Relaxed structures from a DFT study of P on Si's site in HfSiO4 (I41/amd)

They can include metastable forms, forms that only their symmetry keeps from distorting, and reference structures, such as a clean host or a free molecule. Many lattices were held, and may come from another functional. Learned potentials proposed many of the starting structures, and made any amorphous part.

A supercell with the defect (16 Hf, 64 O, 1 P and 15 Si atoms, charge -1), relaxed in r2SCAN:
96
Lattice="-6.5812 -6.5812 -5.9708 -6.5812 6.5812 5.9708 -6.5812 6.5812 -5.9708" pbc="T T T"
O -13.169 0.414 -10.782
Si -13.161 1.633 -9.708
O -14.354 1.604 -8.624
O -11.939 1.659 -8.633
Hf -9.872 1.737 -8.173
O -9.872 -2.86 -7.805
O -9.872 -0.418 -7.779
O -9.872 3.818 -7.764
O -16.453 3.751 -7.687
O -13.191 3.712 -7.135
Si -9.872 -1.651 -6.709
Hf -13.172 1.636 -6.729
Si -16.453 4.989 -6.672
Si -9.872 5.14 -6.669
O -11.088 1.66 -6.296
O -8.656 1.661 -6.295
O -11.096 -1.656 -5.649
O -8.648 -1.657 -5.649
O -11.117 4.792 -5.615
O -8.628 4.791 -5.615
O -17.674 4.999 -5.606
O -15.234 4.999 -5.605
Hf -6.596 -1.656 -5.218
Si -9.872 1.626 -5.217
Hf -13.154 4.908 -5.215
Hf -6.591 4.908 -5.215
O -6.587 -3.742 -4.824
O -13.166 0.422 -4.811
O -6.579 0.422 -4.81
O -13.17 2.847 -4.804
O -6.573 2.846 -4.804
O -13.157 6.995 -4.812
O -9.873 7.005 -4.156
O -9.872 0.42 -4.147
O -9.873 2.822 -4.111
O -16.454 7.041 -4.123
Hf -9.872 -1.757 -3.711
Si -13.158 1.633 -3.735
Si -6.586 1.633 -3.735
Hf -9.872 4.854 -3.697
Hf -16.453 4.987 -3.711
Si -13.165 8.214 -3.737
O -5.376 -1.675 -3.34
O -7.788 -1.631 -3.309
O -14.378 4.924 -3.304
O -11.952 4.912 -3.298
O -7.793 4.912 -3.298
O -5.367 4.925 -3.304
O -14.377 1.656 -2.663
O -5.368 1.657 -2.662
O -14.387 8.239 -2.662
O -11.971 8.185 -2.653
O -11.957 1.629 -2.642
O -7.788 1.629 -2.642
Hf -3.291 1.689 -2.371
Hf -9.872 8.337 -2.363
Si -6.573 -1.659 -2.243
Hf -9.872 1.614 -2.246
Si -13.169 4.921 -2.227
Si -6.576 4.922 -2.227
O -3.291 -0.422 -2.036
O -9.872 6.154 -1.872
O -9.872 -0.403 -1.792
O -9.872 3.711 -1.811
O -6.538 -0.443 -1.164
O -13.176 3.7 -1.158
O -6.569 3.7 -1.158
O -13.176 6.137 -1.156
O -6.569 6.137 -1.156
O -13.135 10.292 -1.164
Si -9.872 4.968 -0.767
Hf -13.154 8.217 -0.758
Hf -13.16 1.629 -0.739
Hf -6.584 1.63 -0.739
O -11.106 8.264 -0.36
O -8.639 8.264 -0.36
O -4.472 1.535 -0.334
O -2.11 1.535 -0.333
O -11.091 1.643 -0.319
O -8.654 1.644 -0.319
P -3.291 0.659 0.267
O -11.094 4.949 0.305
O -8.651 4.95 0.305
Si -9.872 8.271 0.673
Si -9.872 1.657 0.757
Hf -6.568 4.925 0.752
O -6.576 2.839 1.147
O -9.873 7.055 1.741
O -9.872 2.876 1.828
O -9.872 9.478 1.779
O -3.291 2.911 1.97
Hf -9.872 4.946 2.215
O -7.787 4.906 2.631
O -5.375 4.95 2.662
Si -6.59 4.922 3.728
O -6.626 6.138 4.808

A supercell with the defect (16 Hf, 64 O, 1 P and 15 Si atoms, charge -1), relaxed in HSE06:
96
Lattice="-6.5812 -6.5812 -5.9708 -6.5812 6.5812 5.9708 -6.5812 6.5812 -5.9708" pbc="T T T"
O -13.168 0.417 -10.784
Si -13.161 1.634 -9.708
O -14.352 1.607 -8.622
O -11.942 1.658 -8.631
Hf -9.872 1.736 -8.173
O -9.872 -2.859 -7.808
O -9.872 -0.423 -7.781
O -9.872 3.82 -7.766
O -16.454 3.754 -7.686
O -13.189 3.715 -7.132
Si -9.872 -1.654 -6.709
Hf -13.173 1.636 -6.729
Si -16.454 4.989 -6.669
Si -9.872 5.139 -6.669
O -11.085 1.661 -6.299
O -8.66 1.661 -6.299
O -11.094 -1.658 -5.647
O -8.651 -1.658 -5.647
O -11.116 4.799 -5.612
O -8.629 4.799 -5.612
O -17.671 4.997 -5.602
O -15.236 4.997 -5.602
Hf -6.596 -1.656 -5.218
Si -9.872 1.629 -5.217
Hf -13.152 4.908 -5.214
Hf -6.592 4.909 -5.214
O -6.588 -3.745 -4.826
O -13.163 0.425 -4.812
O -6.581 0.425 -4.813
O -13.168 2.845 -4.806
O -6.576 2.845 -4.806
O -13.158 6.998 -4.813
O -9.872 7.007 -4.163
O -9.872 0.428 -4.143
O -9.872 2.823 -4.11
O -16.454 7.042 -4.122
Hf -9.872 -1.757 -3.71
Si -13.158 1.633 -3.735
Si -6.587 1.633 -3.735
Hf -9.872 4.856 -3.696
Hf -16.453 4.987 -3.71
Si -13.165 8.215 -3.738
O -5.38 -1.673 -3.342
O -7.786 -1.634 -3.311
O -14.375 4.925 -3.305
O -11.955 4.912 -3.299
O -7.79 4.912 -3.299
O -5.369 4.925 -3.304
O -14.374 1.656 -2.663
O -5.371 1.656 -2.663
O -14.384 8.24 -2.66
O -11.974 8.188 -2.652
O -11.959 1.629 -2.64
O -7.785 1.628 -2.64
Hf -3.291 1.687 -2.375
Hf -9.872 8.342 -2.367
Si -6.574 -1.658 -2.242
Hf -9.872 1.613 -2.247
Si -13.169 4.922 -2.226
Si -6.575 4.921 -2.226
O -3.291 -0.425 -2.037
O -9.872 6.147 -1.874
O -9.872 -0.405 -1.791
O -9.872 3.712 -1.813
O -6.541 -0.445 -1.162
O -13.176 3.703 -1.156
O -6.569 3.702 -1.156
O -13.175 6.135 -1.154
O -6.569 6.135 -1.154
O -13.138 10.296 -1.162
Si -9.872 4.966 -0.767
Hf -13.153 8.218 -0.758
Hf -13.159 1.629 -0.739
Hf -6.586 1.629 -0.739
O -11.104 8.264 -0.36
O -8.64 8.264 -0.36
O -4.47 1.528 -0.339
O -2.113 1.528 -0.34
O -11.089 1.644 -0.32
O -8.656 1.643 -0.32
P -3.291 0.654 0.261
O -11.091 4.948 0.308
O -8.654 4.948 0.308
Si -9.872 8.27 0.673
Si -9.872 1.656 0.757
Hf -6.567 4.925 0.752
O -6.576 2.837 1.144
O -9.872 7.058 1.744
O -9.872 2.872 1.832
O -9.872 9.474 1.781
O -3.291 2.916 1.982
Hf -9.872 4.945 2.217
O -7.784 4.908 2.628
O -5.378 4.948 2.66
Si -6.59 4.923 3.728
O -6.623 6.137 4.809

A supercell with the defect (16 Hf, 64 O, 1 P and 15 Si atoms, charge -1), relaxed in PBEsol:
96
Lattice="-6.5812 -6.5812 -5.9708 -6.5812 6.5812 5.9708 -6.5812 6.5812 -5.9708" pbc="T T T"
O -13.171 0.414 -10.791
Si -13.161 1.635 -9.707
O -14.357 1.603 -8.614
O -11.937 1.659 -8.623
Hf -9.872 1.734 -8.174
O -9.872 -2.858 -7.815
O -9.872 -0.412 -7.788
O -9.872 3.814 -7.775
O -16.454 3.744 -7.699
O -13.19 3.71 -7.125
Si -9.872 -1.648 -6.709
Hf -13.171 1.637 -6.727
Si -16.454 4.987 -6.674
Si -9.872 5.132 -6.672
O -11.09 1.661 -6.304
O -8.654 1.661 -6.304
O -11.098 -1.657 -5.639
O -8.646 -1.657 -5.639
O -11.117 4.789 -5.607
O -8.628 4.789 -5.607
O -17.676 4.997 -5.598
O -15.231 4.997 -5.598
Hf -6.595 -1.655 -5.219
Si -9.872 1.623 -5.216
Hf -13.154 4.91 -5.215
Hf -6.591 4.911 -5.215
O -6.586 -3.738 -4.832
O -13.165 0.42 -4.819
O -6.579 0.421 -4.82
O -13.173 2.85 -4.813
O -6.573 2.85 -4.813
O -13.155 6.995 -4.82
O -9.873 0.414 -4.137
O -9.872 2.822 -4.102
O -16.454 7.038 -4.113
O -9.872 7.002 -4.144
Hf -9.872 -1.766 -3.714
Si -13.158 1.634 -3.734
Si -6.586 1.633 -3.734
Hf -9.872 4.856 -3.7
Hf -16.454 4.985 -3.712
Si -13.165 8.216 -3.736
O -5.373 -1.674 -3.35
O -7.79 -1.633 -3.319
O -14.38 4.926 -3.314
O -11.949 4.914 -3.308
O -7.795 4.914 -3.308
O -5.364 4.926 -3.313
O -14.379 1.657 -2.651
O -5.366 1.657 -2.652
O -14.389 8.241 -2.652
O -11.955 1.63 -2.632
O -7.79 1.629 -2.632
O -11.969 8.185 -2.643
Hf -3.291 1.689 -2.363
Hf -9.872 8.332 -2.359
Si -6.572 -1.658 -2.243
Hf -9.872 1.612 -2.246
Si -13.169 4.923 -2.227
Si -6.576 4.922 -2.227
O -3.291 -0.419 -2.037
O -9.872 6.157 -1.881
O -9.873 -0.406 -1.806
O -9.872 3.708 -1.819
O -6.536 -0.441 -1.153
O -13.136 10.291 -1.154
O -13.175 3.699 -1.149
O -6.57 3.699 -1.149
O -13.177 6.141 -1.147
O -6.568 6.14 -1.146
Si -9.872 4.968 -0.768
Hf -13.155 8.218 -0.756
Hf -13.163 1.631 -0.738
Hf -6.582 1.63 -0.738
O -11.108 8.262 -0.368
O -8.637 8.263 -0.368
O -4.474 1.549 -0.34
O -2.109 1.549 -0.34
O -11.094 1.64 -0.329
O -8.651 1.639 -0.329
P -3.291 0.656 0.267
O -8.649 4.95 0.314
O -11.096 4.95 0.314
Si -9.872 8.27 0.676
Si -9.872 1.655 0.756
Hf -6.568 4.926 0.752
O -6.578 2.843 1.139
O -9.873 2.877 1.836
O -9.872 7.052 1.753
O -9.872 9.48 1.789
O -3.292 2.898 1.965
Hf -9.872 4.946 2.211
O -7.791 4.908 2.621
O -5.374 4.949 2.651
Si -6.591 4.923 3.728
O -6.628 6.141 4.817

A supercell with the defect (16 Hf, 64 O, 1 P and 15 Si atoms, charge -1), relaxed in RPBE:
96
Lattice="-6.5812 -6.5812 -5.9708 -6.5812 6.5812 5.9708 -6.5812 6.5812 -5.9708" pbc="T T T"
O -13.168 0.409 -10.781
Si -13.16 1.633 -9.707
O -14.36 1.597 -8.623
O -11.933 1.659 -8.633
Hf -9.872 1.739 -8.173
O -9.872 -2.861 -7.805
O -9.872 -0.406 -7.777
O -9.872 3.813 -7.766
O -16.454 3.74 -7.693
O -13.196 3.706 -7.136
Si -9.872 -1.647 -6.71
Hf -13.171 1.635 -6.727
Si -16.454 4.987 -6.676
Si -9.872 5.136 -6.671
O -11.094 1.662 -6.293
O -8.65 1.661 -6.293
O -11.101 -1.661 -5.65
O -8.643 -1.66 -5.65
O -11.12 4.783 -5.619
O -8.625 4.783 -5.618
O -17.679 4.999 -5.61
O -15.228 4.999 -5.61
Hf -6.595 -1.656 -5.218
Si -9.872 1.62 -5.215
Hf -13.154 4.91 -5.216
Hf -6.59 4.91 -5.216
O -6.589 -3.735 -4.821
O -13.168 0.416 -4.809
O -6.576 0.417 -4.81
O -13.174 2.853 -4.802
O -6.571 2.853 -4.802
O -13.158 6.99 -4.81
O -9.873 0.405 -4.149
O -9.872 2.822 -4.11
O -16.454 7.035 -4.122
O -9.872 6.995 -4.144
Hf -9.872 -1.77 -3.718
Si -13.159 1.632 -3.733
Si -6.585 1.632 -3.733
Hf -9.872 4.855 -3.698
Hf -16.453 4.987 -3.712
Si -13.166 8.215 -3.736
O -5.369 -1.678 -3.34
O -7.794 -1.628 -3.309
O -14.384 4.924 -3.304
O -11.946 4.916 -3.298
O -7.798 4.916 -3.298
O -5.36 4.924 -3.304
O -14.382 1.657 -2.659
O -5.362 1.656 -2.659
O -14.393 8.241 -2.662
O -11.966 8.179 -2.652
O -11.952 1.627 -2.642
O -7.793 1.626 -2.642
Hf -3.291 1.693 -2.363
Hf -9.872 8.333 -2.363
Si -6.573 -1.659 -2.243
Hf -9.872 1.611 -2.247
Si -13.169 4.922 -2.227
Si -6.575 4.922 -2.227
O -3.29 -0.415 -2.031
O -9.872 6.163 -1.868
O -9.872 -0.403 -1.798
O -9.872 3.705 -1.809
O -6.53 -0.438 -1.163
O -13.174 3.694 -1.159
O -6.57 3.694 -1.16
O -13.18 6.143 -1.156
O -6.565 6.143 -1.156
O -13.131 10.287 -1.165
Si -9.872 4.969 -0.768
Hf -13.154 8.217 -0.757
Hf -13.163 1.63 -0.737
Hf -6.581 1.63 -0.737
O -11.111 8.262 -0.359
O -8.634 8.263 -0.359
O -11.097 1.641 -0.319
O -8.647 1.641 -0.319
O -4.476 1.562 -0.319
O -2.106 1.563 -0.319
P -3.291 0.659 0.27
O -8.645 4.95 0.304
O -11.1 4.95 0.304
Si -9.872 8.27 0.675
Si -9.872 1.655 0.756
Hf -6.568 4.925 0.752
O -6.575 2.846 1.15
O -9.872 7.048 1.742
O -9.873 2.881 1.825
O -9.872 9.485 1.778
O -3.291 2.894 1.945
Hf -9.872 4.947 2.211
O -7.794 4.903 2.631
O -5.369 4.953 2.662
Si -6.591 4.923 3.728
O -6.634 6.144 4.807
